Relaxed crystal structures

NiMo2N3 (P63/mmc), relaxed in r2SCAN:
{"group": "P6_3/mmc", "cell": {"a": 2.871, "c": 16.219}, "sites": [["Ni", "2a", 0, 0, 0], ["Mo", "4e", 0, 0, 0.1629], ["N", "4f", "1/3", "2/3", 0.0839], ["N", "2c", "1/3", "2/3", 0.25]]}

Ni2Mo6N9 (P63/mcm), relaxed in r2SCAN:
{"group": "P6_3/mcm", "cell": {"a": 4.948, "c": 16.1}, "sites": [["Ni", "4d", "1/3", "2/3", 0], ["Mo", "4e", 0, 0, 0.1587], ["Mo", "8h", "1/3", "2/3", 0.1636], ["N", "12k", 0.339, 0, 0.0843], ["N", "6g", 0.331, 0, 0.25]]}

Ni3Mo8N12 (C2/m), relaxed in r2SCAN:
{"group": "C2/m", "cell": {"a": 4.953, "b": 8.579, "c": 10.922, "beta": 98.71}, "sites": [["Ni", "2a", 0, 0, 0], ["Ni", "4g", 0, 0.3335, 0], ["Mo", "4i", 0.0853, 0, 0.2459], ["Mo", "8j", 0.0802, 0.335, 0.246], ["Mo", "4h", 0, 0.166, 0.5], ["N", "4i", 0.7081, 0, 0.1248], ["N", "8j", 0.708, 0.3329, 0.1248], ["N", "4i", 0.7957, 0, 0.3653], ["N", "8j", 0.7847, 0.3297, 0.3652]]}

VMo4N6 (P6322), relaxed in r2SCAN:
{"group": "P6_322", "cell": {"a": 4.964, "c": 10.688}, "sites": [["V", "2c", "1/3", "2/3", 0.25], ["Mo", "2d", "1/3", "2/3", 0.75], ["Mo", "6g", 0.3273, 0, 0], ["N", "12i", 0.6569, 0.9987, 0.1203]]}

Ni3Mo8N12 (P-31m), relaxed in r2SCAN:
{"group": "P-31m", "cell": {"a": 4.926, "c": 10.832}, "sites": [["Ni", "1a", 0, 0, 0], ["Ni", "2c", "1/3", "2/3", 0], ["Mo", "2e", 0, 0, 0.2494], ["Mo", "4h", "1/3", "2/3", 0.244], ["Mo", "2d", "1/3", "2/3", 0.5], ["N", "6k", 0.3335, 0, 0.1246], ["N", "6k", 0.3334, 0, 0.3671]]}

NiMo2N3 (P-31m), relaxed in r2SCAN:
{"group": "P-31m", "cell": {"a": 4.941, "c": 10.912}, "sites": [["Ni", "1a", 0, 0, 0], ["Ni", "2c", "1/3", "2/3", 0], ["Ni", "1b", 0, 0, 0.5], ["Mo", "2e", 0, 0, 0.2445], ["Mo", "4h", "1/3", "2/3", 0.243], ["Mo", "2d", "1/3", "2/3", 0.5], ["N", "6k", 0.3347, 0, 0.1239], ["N", "6k", 0.331, 0, 0.3665]]}

Ni4Mo11N16 (P3m1), relaxed in r2SCAN:
{"group": "P3m1", "cell": {"a": 5.717, "c": 10.84}, "sites": [["Ni", "1a", 0, 0, 0], ["Ni", "3d", 0.4997, 0.5003, -0.0002], ["Mo", "1a", 0, 0, 0.2503], ["Mo", "3d", 0.4983, 0.5017, 0.2433], ["Mo", "1a", 0, 0, 0.7487], ["Mo", "3d", 0.5025, 0.4975, 0.7564], ["Mo", "3d", 0.4918, 0.5082, 0.4996], ["N", "1c", "2/3", "1/3", 0.1244], ["N", "3d", 0.1662, 0.8338, 0.1245], ["N", "1c", "2/3", "1/3", 0.3715], ["N", "3d", 0.1684, 0.8316, 0.3666], ["N", "1b", "1/3", "2/3", 0.6354], ["N", "3d", 0.8307, 0.1693, 0.6315], ["N", "1b", "1/3", "2/3", 0.8759], ["N", "3d", 0.8342, 0.1658, 0.8745]]}

Co3Mo8N12 (P-31m), relaxed in r2SCAN:
{"group": "P-31m", "cell": {"a": 4.925, "c": 10.898}, "sites": [["Co", "1a", 0, 0, 0], ["Co", "2c", "1/3", "2/3", 0], ["Mo", "2e", 0, 0, 0.2501], ["Mo", "4h", "1/3", "2/3", 0.2453], ["Mo", "2d", "1/3", "2/3", 0.5], ["N", "6k", 0.3333, 0, 0.1276], ["N", "6k", 0.3336, 0, 0.3676]]}

Co2Mo5N8 (P2/c), relaxed in r2SCAN:
{"group": "P2/c", "cell": {"a": 10.74, "b": 5.718, "c": 4.96, "beta": 90.96}, "sites": [["Co", "2e", 0, 0.1275, 0.25], ["Co", "2e", 0, 0.623, 0.25], ["Mo", "2f", 0.5, 0.133, 0.25], ["Mo", "4g", 0.2448, 0.124, 0.2521], ["Mo", "4g", 0.2536, 0.623, 0.2561], ["N", "4g", 0.127, 0.1283, 0.5837], ["N", "4g", 0.1292, 0.6232, 0.5816], ["N", "4g", 0.3689, 0.1237, 0.5863], ["N", "4g", 0.3678, 0.636, 0.597]]}

Co2Mo5N8 (P2/m), relaxed in r2SCAN:
{"group": "P2/m", "cell": {"a": 4.962, "b": 2.86, "c": 10.745, "beta": 88.82}, "sites": [["Co", "1a", 0, 0, 0], ["Co", "1e", 0.5, 0.5, 0], ["Mo", "1c", 0, 0, 0.5], ["Mo", "2m", -0.0065, 0, 0.2448], ["Mo", "2n", 0.4884, 0.5, 0.2534], ["N", "2m", 0.3327, 0, 0.1291], ["N", "2n", 0.8283, 0.5, 0.1269], ["N", "2m", 0.3097, 0, 0.3674], ["N", "2n", 0.8278, 0.5, 0.3697]]}

Ni3Mo8N12 (R-3), relaxed in r2SCAN:
{"group": "R-3", "cell": {"a": 4.926, "c": 32.493}, "sites": [["Ni", "3a", 0, 0, 0], ["Ni", "6c", 0, 0, 0.3341], ["Mo", "6c", 0, 0, 0.0814], ["Mo", "6c", 0, 0, 0.252], ["Mo", "6c", 0, 0, 0.4166], ["Mo", "6c", 0, 0, 0.1667], ["N", "18f", 0.3328, 0.0001, 0.0415], ["N", "18f", 0.3337, 0.0002, 0.1224]]}

Ni3Mo8N12 (C2/m), relaxed in r2SCAN:
{"group": "C2/m", "cell": {"a": 4.949, "b": 8.572, "c": 11.624, "beta": 98.2}, "sites": [["Ni", "2a", 0, 0, 0], ["Ni", "4g", 0, 0.3429, 0], ["Mo", "4i", 0.4229, 0, 0.2691], ["Mo", "8j", 0.4203, 0.3333, 0.2611], ["Mo", "4h", 0, 0.1664, 0.5], ["N", "4i", 0.0551, 0, 0.1576], ["N", "8j", 0.0506, 0.3359, 0.1575], ["N", "4i", 0.1232, 0, 0.3779], ["N", "8j", 0.1276, 0.332, 0.3779]]}

Ni3Mo8N12 (P312), relaxed in r2SCAN:
{"group": "P312", "cell": {"a": 4.972, "c": 10.77}, "sites": [["Mo", "1a", 0, 0, 0], ["Ni", "1c", "1/3", "2/3", 0], ["Ni", "1e", "2/3", "1/3", 0], ["Ni", "1d", "1/3", "2/3", 0.5], ["Mo", "1f", "2/3", "1/3", 0.5], ["Mo", "2g", 0, 0, 0.2595], ["Mo", "2h", "1/3", "2/3", 0.2504], ["Mo", "2i", "2/3", "1/3", 0.2463], ["N", "6l", 0.3267, -0.0017, 0.1291], ["N", "6l", 0.3437, 0.0056, 0.371]]}
